Relaxed crystal structures

V6NiPd (Pm-3), relaxed in r2SCAN:
{"group": "Pm-3", "cell": {"a": 4.723}, "sites": [["Ni", "1a", 0, 0, 0], ["Pd", "1b", 0.5, 0.5, 0.5], ["V", "6f", 0.2448, 0, 0.5]]}

Ta6NiPd (Pm-3), relaxed in r2SCAN:
{"group": "Pm-3", "cell": {"a": 5.117}, "sites": [["Ni", "1a", 0, 0, 0], ["Pd", "1b", 0.5, 0.5, 0.5], ["Ta", "6f", 0.2484, 0, 0.5]]}

Ti6NiPd (Pm-3), relaxed in r2SCAN:
{"group": "Pm-3", "cell": {"a": 4.988}, "sites": [["Ni", "1a", 0, 0, 0], ["Pd", "1b", 0.5, 0.5, 0.5], ["Ti", "6f", 0.2421, 0, 0.5]]}

Ti4V2NiPd (Pmmm), relaxed in r2SCAN:
{"group": "Pmmm", "cell": {"a": 4.926, "b": 4.91, "c": 4.863}, "sites": [["Ni", "1a", 0, 0, 0], ["Pd", "1h", 0.5, 0.5, 0.5], ["Ti", "2j", 0.2409, 0, 0.5], ["Ti", "2o", 0.5, 0.2493, 0], ["V", "2r", 0, 0.5, 0.2446]]}

NiPdAl2Si2 (P-4m2), relaxed in r2SCAN:
{"group": "P-4m2", "cell": {"a": 3.917, "c": 5.832}, "sites": [["Ni", "1a", 0, 0, 0], ["Pd", "1c", 0.5, 0.5, 0.5], ["Al", "2g", 0, 0.5, 0.2317], ["Si", "2g", 0, 0.5, 0.7749]]}

Ti6NiPd (Pm-3), relaxed in PBEsol:
{"group": "Pm-3", "cell": {"a": 4.936}, "sites": [["Ni", "1a", 0, 0, 0], ["Pd", "1b", 0.5, 0.5, 0.5], ["Ti", "6f", 0.2432, 0, 0.5]]}

Hf6NiPd (Pm-3), relaxed in r2SCAN:
{"group": "Pm-3", "cell": {"a": 5.361}, "sites": [["Ni", "1a", 0, 0, 0], ["Pd", "1b", 0.5, 0.5, 0.5], ["Hf", "6f", 0.2467, 0, 0.5]]}

Ti6NiPd (P4mm), relaxed in r2SCAN:
{"group": "P4mm", "cell": {"a": 3.02, "c": 13.814}, "sites": [["Ni", "1a", 0, 0, 0], ["Ti", "1b", 0.5, 0.5, 0.1091], ["Ti", "1a", 0, 0, 0.2376], ["Pd", "1b", 0.5, 0.5, 0.3616], ["Ti", "1a", 0, 0, 0.4847], ["Ti", "1b", 0.5, 0.5, 0.6157], ["Ti", "1a", 0, 0, 0.76], ["Ti", "1b", 0.5, 0.5, 0.8921]]}

Ti6NiPd (F4132), relaxed in r2SCAN:
{"group": "F4_132", "cell": {"a": 9.983}, "sites": [["Ni", "8a", 0, 0, 0], ["Pd", "8b", 0.5, 0.5, 0.5], ["Ti", "48g", 0.125, 0.003, 0.247]]}
